Computed properties of Hf8Sb3As (Amm2)

Hf8Sb3As was derived from Ti2As (I4/mmm; itself a constructed crystal) by replacing Ti by Hf, then replacing 75% of the As by Sb in an ordered pattern.

How was it computed?
r2SCAN: meta-GGA DFT (VASP), gave the structure
PBEsol: plane-wave DFT (GPAW), relaxed for itself
PET-MAD-S 1.6: machine-learned potential, relaxed for itself

Computing times, on virtual CPUs of a shared AMD EPYC server
Method | k-points | One run
r2SCAN (VASP) | 6×6×6 | not given
PBEsol (GPAW) | 6×6×6 | 6.2 min on 8 CPUs
PET-MAD-S 1.6 | n/a | under 1 s on 1 CPU
One run is the wall time to compute the 12-atom cell from scratch, at fixed geometry with those k-points, plus any analysis of its bands, orbitals and charges, which differs between methods.

The density of states is a broadened average over interpolated bands, and can be 20% or more from the value at the Fermi level itself.

Where are the atoms?
The crystal is orthorhombic (Amm2). Its primitive cell in POSCAR format:
Hf8Sb3As
1.0
4.0646 4.0646 0
4.0657 -4.0657 0
2.0323 2.0323 -7.671
Hf Sb As
8 3 1
Direct
0.7508 0.2485 0.9951
0.2542 0.7515 0.9951
0.7508 0.7515 0.9951
0.2542 0.2485 0.9951
0.1719 0 0.6562
0.6727 0.5 0.6545
0.3271 0.5 0.3458
0.8183 0 0.3635
0.3598 0 0.2803
0.8609 0.5 0.2782
0.1416 0.5 0.7168
0.6378 0 0.7245

What is known of its stability?
At 0 K, PET-MAD-S 1.6 finds a vibration that is very soft or unstable. Its r2SCAN energy of mixing from Hf2As and Hf2Sb in the I4/mmm structure is +23 meV/atom.

What does the calculation predict?
Formation energy (eV/atom): r2SCAN gives −0.544, PBEsol gives −0.547, PET-MAD-S 1.6 gives −0.546
Volume per atom (Å³): r2SCAN gives 21.13, PBEsol gives 20.73, PET-MAD-S 1.6 gives 21.13
Density of states within 0.4 eV of E_F (states/eV per atom): r2SCAN gives 0.56, PBEsol gives 0.61

It has no band gap in r2SCAN, and the states at the Fermi level are mainly Hf d.